Relaxed structures: In0.875Al0.125As/In0.75Al0.25As on In0.75Al0.25As(001)

Each layer is strained to the substrate's lattice, and an alloy is one quasirandom cell.

A superlattice of the two layers (Al8As48In40), relaxed in r2SCAN:
96
Lattice="8.4584 0 0 0 8.4584 0 0 0 36.1727" pbc="T T T"
In 0.007 8.456 0.741
In 0.007 4.229 0.79
Al 4.222 4.23 0.801
In 4.221 8.457 0.783
As 2.212 4.219 2.241
As 6.246 4.227 2.215
As 2.102 0.011 2.312
As 6.356 0.002 2.287
In 2.127 2.133 3.848
In 6.332 2.133 3.806
In 2.126 6.326 3.806
In 6.332 6.325 3.792
As 4.234 6.346 5.347
As 8.452 6.334 5.329
As 4.252 2.113 5.39
As 8.437 2.122 5.371
In 4.257 4.249 6.903
In 8.43 4.248 6.902
In 4.256 8.439 6.908
In 8.43 8.438 6.907
As 2.124 0 8.415
As 2.114 4.23 8.393
As 6.344 4.333 8.493
As 6.332 8.355 8.514
In 2.137 2.128 9.938
In 6.325 2.126 9.934
In 2.135 6.332 9.94
Al 6.328 6.33 9.939
As 8.358 6.354 11.339
As 0.001 2.102 11.434
As 4.334 6.248 11.418
As 4.233 2.21 11.513
Al 4.251 4.252 12.894
In 8.441 4.253 12.906
In 4.25 8.435 12.913
In 8.438 8.432 12.945
As 2.221 4.255 14.305
As 6.24 4.235 14.35
As 2.131 8.44 14.447
As 6.327 8.455 14.494
In 2.155 2.164 15.91
In 6.305 2.163 15.959
In 2.155 6.3 15.951
In 6.304 6.298 15.97
As 0.016 2.139 17.435
As 0.006 6.321 17.448
As 4.214 2.229 17.546
As 4.223 6.233 17.56
In 0.007 0.002 18.967
In 4.222 0.003 18.962
In 0.007 4.229 19.013
Al 4.222 4.229 18.987
As 2.235 4.24 20.443
As 6.224 4.231 20.418
As 2.128 8.447 20.515
As 6.331 8.457 20.491
In 2.181 2.132 22.009
In 6.28 2.132 21.998
In 6.282 6.326 22.008
In 2.183 6.326 22.051
As 8.455 2.125 23.439
As 8.441 6.336 23.482
As 4.235 2.114 23.655
As 4.258 6.344 23.696
Al 4.249 0.019 25.003
In 8.43 0.021 24.992
Al 4.25 4.21 24.998
In 8.43 4.211 24.992
As 2.22 0.001 26.384
As 2.212 4.227 26.362
As 6.228 0.102 26.479
As 6.239 4.127 26.458
In 2.167 2.126 27.916
Al 6.29 2.128 27.913
In 2.173 6.331 27.912
In 6.29 6.333 27.909
As 8.356 2.104 29.274
As 4.334 2.21 29.427
As 0.001 6.357 29.368
As 4.233 6.249 29.524
In 4.249 0.025 30.906
In 8.437 0.027 30.895
Al 4.25 4.207 30.886
In 8.44 4.205 30.853
As 2.211 4.202 32.274
As 6.248 4.223 32.321
As 2.121 0.018 32.418
As 6.335 0.003 32.466
In 2.156 2.158 33.921
In 6.304 2.16 33.941
In 2.156 6.293 33.88
In 6.306 6.295 33.93
As 0.007 2.137 35.407
As 0.016 6.319 35.393
As 4.223 2.224 35.539
As 4.214 6.23 35.524
